Relaxed structures: I4/mcm CuAl2(110) on Pm-3m YPt3(111)

4 cells of CuAl2(110) on 3 of YPt3(111), with [1-11] along [1-21]; the film is strained by +4.5% and +2.4% in the plane and −2.8% along its normal. The learned potential PET-MAD placed the film on the substrate, for up to three pairs of terminations. DFT then relaxed up to 6 Å on each side of the interface, with the rest of the substrate held and the rest of the film rigid, and the same atoms of each slab alone.

The interface (48 Al, 24 Cu, 45 Pt and 15 Y atoms), relaxed in r2SCAN+rVV10:
132
Lattice="0 10.014 0 -8.6724 -5.007 0 0 0 35.84" pbc="T T F"
Y -2.893 -1.665 6.821
Y -5.784 3.342 6.821
Y -0.003 3.342 6.821
Pt -7.237 -4.174 7.048
Pt -5.783 -1.649 7.049
Pt -7.216 0.832 7.048
Pt -4.346 0.833 7.048
Pt -1.435 0.832 7.048
Pt -2.893 3.358 7.049
Pt -4.325 5.839 7.048
Pt -1.456 5.84 7.048
Pt -0.002 8.365 7.049
Pt -7.247 -2.49 9.353
Pt -4.318 -2.489 9.353
Y -5.781 0.002 9.361
Pt -2.891 -0.019 9.353
Y 0 0.002 9.361
Pt -7.209 2.518 9.353
Pt -4.356 2.517 9.353
Pt -1.427 2.518 9.353
Pt -5.782 4.988 9.353
Y -2.89 5.009 9.361
Pt 0 4.988 9.353
Pt -1.465 7.524 9.353
Y -5.782 -3.338 11.703
Pt -7.227 -0.834 11.703
Pt -4.336 -0.834 11.703
Pt -1.445 -0.835 11.703
Pt -5.782 1.669 11.703
Y -2.891 1.669 11.703
Pt 0 1.669 11.703
Pt -7.227 4.173 11.703
Pt -4.336 4.173 11.703
Pt -1.445 4.173 11.703
Pt -2.891 6.676 11.703
Y 0 6.676 11.703
Pt -5.801 -1.701 14.019
Pt -7.263 0.841 14.021
Pt -8.665 3.322 14.047
Pt -7.211 5.832 14.045
Y -2.894 -1.644 14.094
Pt -4.317 0.848 14.063
Pt -1.464 0.844 14.098
Y -5.762 3.328 14.095
Pt -2.892 3.321 14.106
Y -0.031 3.325 14.078
Pt -4.342 5.857 14.059
Pt -1.453 5.862 14.051
Y -5.872 -0.052 16.2
Y -8.596 4.943 16.27
Y -2.901 5.104 16.302
Pt -7.235 -2.575 16.51
Pt -5.736 5.071 16.533
Pt -0.058 5.056 16.485
Pt -1.373 7.532 16.547
Pt -4.383 -2.437 16.554
Pt -2.893 0.067 16.63
Pt -7.188 2.439 16.57
Pt -4.279 2.472 16.632
Pt -1.488 2.479 16.67
Al -5.771 -3.301 18.455
Al -8.644 1.658 18.457
Al -4.684 4.088 18.523
Al -1.116 4.139 18.548
Al -1.654 8.975 18.531
Al -8.568 -3.153 18.562
Al -4.359 -0.834 18.578
Al -5.78 1.62 18.582
Al -2.824 1.735 18.838
Al -7.266 4.138 19.819
Al -2.913 6.652 19.855
Al -7.197 -0.839 19.962
Cu -2.921 4.151 20.308
Cu -0.757 0.385 20.359
Cu -7.206 -3.384 20.565
Cu -5.073 -2.128 20.561
Cu -2.909 -0.877 20.572
Cu -7.255 1.654 20.571
Cu -5.079 2.897 20.56
Cu -0.736 5.437 20.55
Al -0.874 2.831 21.108
Al -4.938 0.47 21.169
Al -5.057 5.388 21.197
Al -0.737 7.913 21.201
Al -2.211 0.467 22.537
Al -3.577 2.849 22.526
Al -7.989 5.339 22.541
Al -2.232 5.395 22.531
Al -6.569 -2.052 22.588
Al -7.956 0.304 22.583
Al -6.566 2.975 22.585
Al -3.595 7.801 22.588
Al -5.095 0.375 23.896
Al -0.758 2.879 23.896
Al -5.095 5.382 23.896
Al -0.758 7.886 23.896
Cu -7.261 -3.378 24.588
Cu -5.093 -2.127 24.589
Cu -2.925 -0.875 24.588
Cu -0.757 0.377 24.589
Cu -7.261 1.629 24.588
Cu -5.093 2.88 24.589
Cu -2.925 4.132 24.588
Cu -0.757 5.384 24.589
Al -7.262 -0.875 25.272
Al -2.926 1.628 25.272
Al -7.262 4.132 25.272
Al -2.926 6.635 25.272
Al -4.393 -0.842 26.613
Al -5.803 1.596 26.613
Al -0.056 1.661 26.613
Al -1.466 4.099 26.613
Al -4.393 4.165 26.613
Al -5.803 6.603 26.613
Al -0.056 6.668 26.613
Al -1.466 9.106 26.613
Al -7.262 -0.877 28.044
Al -2.925 1.627 28.044
Al -7.262 4.13 28.044
Al -2.925 6.633 28.044
Cu -7.262 -3.38 28.679
Cu -5.091 -2.128 28.679
Cu -2.926 -0.876 28.679
Cu -0.755 0.375 28.679
Cu -7.262 1.627 28.679
Cu -5.091 2.879 28.679
Cu -2.926 4.131 28.679
Cu -0.755 5.382 28.679
Al -5.095 0.377 29.026
Al -0.759 2.881 29.026
Al -5.095 5.384 29.026
Al -0.759 7.888 29.026

The strained slab of I4/mcm CuAl2(110) alone (48 Al and 24 Cu atoms), relaxed in r2SCAN+rVV10:
72
Lattice="0 10.014 0 -8.6724 -5.007 0 0 0 24" pbc="T T F"
Al -4.454 -0.839 6.688
Al -5.752 1.599 6.688
Al -0.117 1.664 6.688
Al -1.416 4.102 6.688
Al -4.454 4.168 6.688
Al -5.752 6.606 6.688
Al -0.117 6.671 6.688
Al -1.416 9.109 6.688
Al -7.27 -0.872 8.156
Al -2.934 1.631 8.156
Al -7.27 4.135 8.156
Al -2.934 6.638 8.156
Cu -7.27 -3.376 8.745
Cu -2.934 -0.872 8.745
Cu -7.27 1.631 8.745
Cu -2.934 4.135 8.745
Cu -5.102 -2.124 8.771
Cu -0.766 0.379 8.771
Cu -5.102 2.883 8.771
Cu -0.766 5.386 8.771
Al -5.102 0.38 9.431
Al -0.766 2.883 9.431
Al -5.102 5.387 9.431
Al -0.766 7.89 9.431
Al -6.585 -2.075 10.821
Al -7.955 0.329 10.821
Al -2.249 0.428 10.821
Al -3.619 2.832 10.821
Al -6.585 2.932 10.821
Al -7.955 5.336 10.821
Al -2.249 5.435 10.821
Al -3.619 7.839 10.821
Al -5.102 0.376 12.16
Al -0.766 2.88 12.16
Al -5.102 5.383 12.16
Al -0.766 7.887 12.16
Cu -7.269 -3.377 12.853
Cu -5.101 -2.126 12.853
Cu -2.933 -0.874 12.853
Cu -0.764 0.378 12.853
Cu -7.269 1.63 12.853
Cu -5.101 2.881 12.853
Cu -2.933 4.133 12.853
Cu -0.764 5.385 12.853
Al -7.27 -0.874 13.537
Al -2.933 1.629 13.537
Al -7.27 4.133 13.537
Al -2.933 6.636 13.537
Al -4.4 -0.841 14.877
Al -5.81 1.597 14.877
Al -0.064 1.662 14.877
Al -1.474 4.1 14.877
Al -4.4 4.166 14.877
Al -5.81 6.604 14.877
Al -0.064 6.669 14.877
Al -1.474 9.107 14.877
Al -7.269 -0.876 16.308
Al -2.933 1.628 16.308
Al -7.269 4.131 16.308
Al -2.933 6.635 16.308
Cu -7.27 -3.379 16.943
Cu -5.099 -2.127 16.943
Cu -2.934 -0.875 16.943
Cu -0.763 0.376 16.943
Cu -7.27 1.628 16.943
Cu -5.099 2.88 16.943
Cu -2.934 4.132 16.943
Cu -0.763 5.383 16.943
Al -5.102 0.378 17.29
Al -0.766 2.882 17.29
Al -5.102 5.385 17.29
Al -0.766 7.889 17.29

The interface (48 Al, 24 Cu, 45 Pt and 15 Y atoms), relaxed in r2SCAN+rVV10:
132
Lattice="0 10.014 0 -8.6724 -5.007 0 0 0 35.84" pbc="T T F"
Y -2.893 -1.665 6.779
Y -5.784 3.342 6.779
Y -0.003 3.342 6.779
Pt -7.237 -4.174 7.005
Pt -5.783 -1.649 7.007
Pt -7.216 0.832 7.005
Pt -4.346 0.833 7.005
Pt -1.435 0.832 7.005
Pt -2.893 3.358 7.007
Pt -4.325 5.839 7.005
Pt -1.456 5.84 7.005
Pt -0.002 8.365 7.007
Pt -7.247 -2.49 9.31
Pt -4.318 -2.489 9.31
Y -5.781 0.002 9.318
Pt -2.891 -0.019 9.31
Y 0 0.002 9.318
Pt -7.209 2.518 9.31
Pt -4.356 2.517 9.31
Pt -1.427 2.518 9.31
Pt -5.782 4.988 9.31
Y -2.89 5.009 9.318
Pt 0 4.988 9.31
Pt -1.465 7.524 9.31
Y -5.782 -3.338 11.66
Pt -7.227 -0.834 11.66
Pt -4.336 -0.834 11.66
Pt -1.445 -0.835 11.66
Pt -5.782 1.669 11.66
Y -2.891 1.669 11.66
Pt 0 1.669 11.66
Pt -7.227 4.173 11.66
Pt -4.336 4.173 11.66
Pt -1.445 4.173 11.66
Pt -2.891 6.676 11.66
Y 0 6.676 11.66
Pt -5.769 -1.7 13.99
Pt -7.28 0.841 13.973
Pt -4.326 0.871 13.956
Pt -1.464 0.863 13.989
Pt -7.194 5.831 13.957
Pt -0.022 8.294 13.971
Y -8.641 -1.697 14.071
Y -2.903 -1.625 14.075
Y -5.797 3.329 14.134
Pt -2.892 3.347 14.058
Pt -4.328 5.837 14.059
Pt -1.458 5.835 14.061
Y -5.817 0.06 16.149
Y -8.635 4.936 16.148
Pt -4.404 -2.449 16.418
Pt -8.642 0.029 16.404
Pt -4.127 2.31 16.391
Pt -1.415 2.416 16.417
Y -2.894 4.999 16.422
Pt -5.846 5.274 16.392
Pt -1.404 7.505 16.402
Pt -7.311 -2.42 17.314
Pt -2.855 -0.117 17.292
Pt -7.221 2.504 17.257
Al -5.154 3.692 18.179
Al -0.614 6.318 18.439
Al -5.011 -1.348 18.55
Al -0.777 1.334 18.55
Cu -5.002 1.203 18.747
Cu -0.77 3.835 18.673
Cu -7.229 5.076 18.745
Cu -2.834 7.439 18.661
Cu -7.2 -0.04 18.779
Cu -2.942 2.581 18.75
Cu -5.001 6.168 18.755
Cu -0.731 8.805 18.776
Al -2.901 4.996 19.647
Al -2.887 0.009 19.742
Al -7.172 2.532 19.724
Al -7.205 -2.516 19.762
Al -4.377 2.545 20.842
Al -1.475 2.553 20.844
Al -5.746 4.935 20.843
Al -4.294 7.455 20.843
Al -5.742 -0.024 20.862
Al -0.005 0.035 20.861
Al -0.028 5.056 20.854
Al -1.414 7.478 20.852
Al -7.214 2.509 22.346
Al -2.887 5.006 22.298
Al -7.22 -2.502 22.373
Al -2.887 -0.002 22.359
Cu -7.225 0.005 22.926
Cu -5.052 1.252 22.921
Cu -2.887 2.507 22.926
Cu -0.721 3.758 22.914
Cu -7.216 5.007 22.927
Cu -5.052 6.253 22.92
Cu -2.885 7.506 22.92
Cu -0.713 8.76 22.918
Al -5.052 -1.253 23.63
Al -0.716 1.25 23.63
Al -5.052 3.754 23.63
Al -0.716 6.257 23.63
Al -6.534 -3.694 24.967
Al -7.913 -1.308 24.968
Al -2.198 -1.191 24.967
Al -3.577 1.196 24.968
Al -6.534 1.313 24.967
Al -7.913 3.699 24.968
Al -2.198 3.816 24.967
Al -3.577 6.203 24.968
Al -5.058 -1.25 26.346
Al -0.722 1.253 26.346
Al -5.058 3.757 26.346
Al -0.722 6.26 26.346
Cu -7.221 0.003 27.02
Cu -5.054 1.255 27.022
Cu -2.885 2.507 27.02
Cu -0.717 3.759 27.022
Cu -7.221 5.01 27.02
Cu -5.054 6.262 27.022
Cu -2.885 7.514 27.02
Cu -0.717 8.766 27.022
Al -7.223 -2.502 27.635
Al -2.887 0.002 27.635
Al -7.223 2.505 27.635
Al -2.887 5.009 27.635
Al -4.364 -2.442 29.081
Al -5.746 -0.056 29.081
Al -0.028 0.062 29.081
Al -1.41 2.447 29.081
Al -4.364 2.565 29.081
Al -5.746 4.951 29.081
Al -0.028 5.069 29.081
Al -1.41 7.455 29.081

The strained slab of I4/mcm CuAl2(110) alone (48 Al and 24 Cu atoms), relaxed in r2SCAN+rVV10:
72
Lattice="0 10.014 0 -8.6724 -5.007 0 0 0 24" pbc="T T F"
Al -5.048 -1.261 6.667
Al -0.712 1.242 6.667
Al -5.048 3.745 6.667
Al -0.712 6.249 6.667
Cu -7.216 4.997 7.05
Cu -2.88 7.501 7.05
Cu -7.216 -0.01 7.05
Cu -5.048 1.242 7.057
Cu -2.88 2.494 7.05
Cu -0.712 3.745 7.057
Cu -5.048 6.249 7.056
Cu -0.712 8.752 7.056
Al -7.216 -2.514 7.671
Al -2.88 -0.01 7.671
Al -7.216 2.494 7.671
Al -2.88 4.997 7.671
Al -4.348 -2.482 9.111
Al -5.75 -0.042 9.111
Al -0.012 0.021 9.111
Al -4.349 2.526 9.111
Al -1.413 2.461 9.112
Al -5.751 4.966 9.111
Al -0.013 5.029 9.111
Al -1.414 7.469 9.111
Al -7.218 -2.513 10.441
Al -2.882 -0.009 10.441
Al -7.218 2.494 10.441
Al -2.882 4.998 10.441
Cu -7.217 -0.009 11.143
Cu -5.05 1.242 11.149
Cu -2.881 2.494 11.143
Cu -0.714 3.746 11.149
Cu -7.218 4.998 11.143
Cu -5.05 6.249 11.149
Cu -2.881 7.502 11.143
Cu -0.714 8.753 11.149
Al -5.049 -1.262 11.835
Al -0.713 1.241 11.835
Al -5.049 3.745 11.835
Al -0.713 6.248 11.835
Al -6.531 -3.704 13.173
Al -7.91 -1.317 13.174
Al -2.195 -1.2 13.173
Al -3.573 1.187 13.174
Al -6.531 1.304 13.173
Al -7.91 3.69 13.174
Al -2.195 3.807 13.173
Al -3.573 6.194 13.174
Al -5.055 -1.259 14.552
Al -0.719 1.244 14.552
Al -5.055 3.748 14.552
Al -0.719 6.251 14.552
Cu -7.218 -0.006 15.225
Cu -5.05 1.246 15.227
Cu -2.882 2.498 15.225
Cu -0.714 3.75 15.227
Cu -7.218 5.001 15.225
Cu -5.05 6.253 15.227
Cu -2.882 7.505 15.225
Cu -0.714 8.757 15.227
Al -7.22 -2.511 15.84
Al -2.884 -0.007 15.84
Al -7.22 2.496 15.84
Al -2.884 5 15.84
Al -4.361 -2.451 17.287
Al -5.743 -0.065 17.287
Al -0.025 0.053 17.287
Al -1.406 2.438 17.287
Al -4.361 2.556 17.287
Al -5.743 4.942 17.287
Al -0.025 5.06 17.287
Al -1.406 7.446 17.287
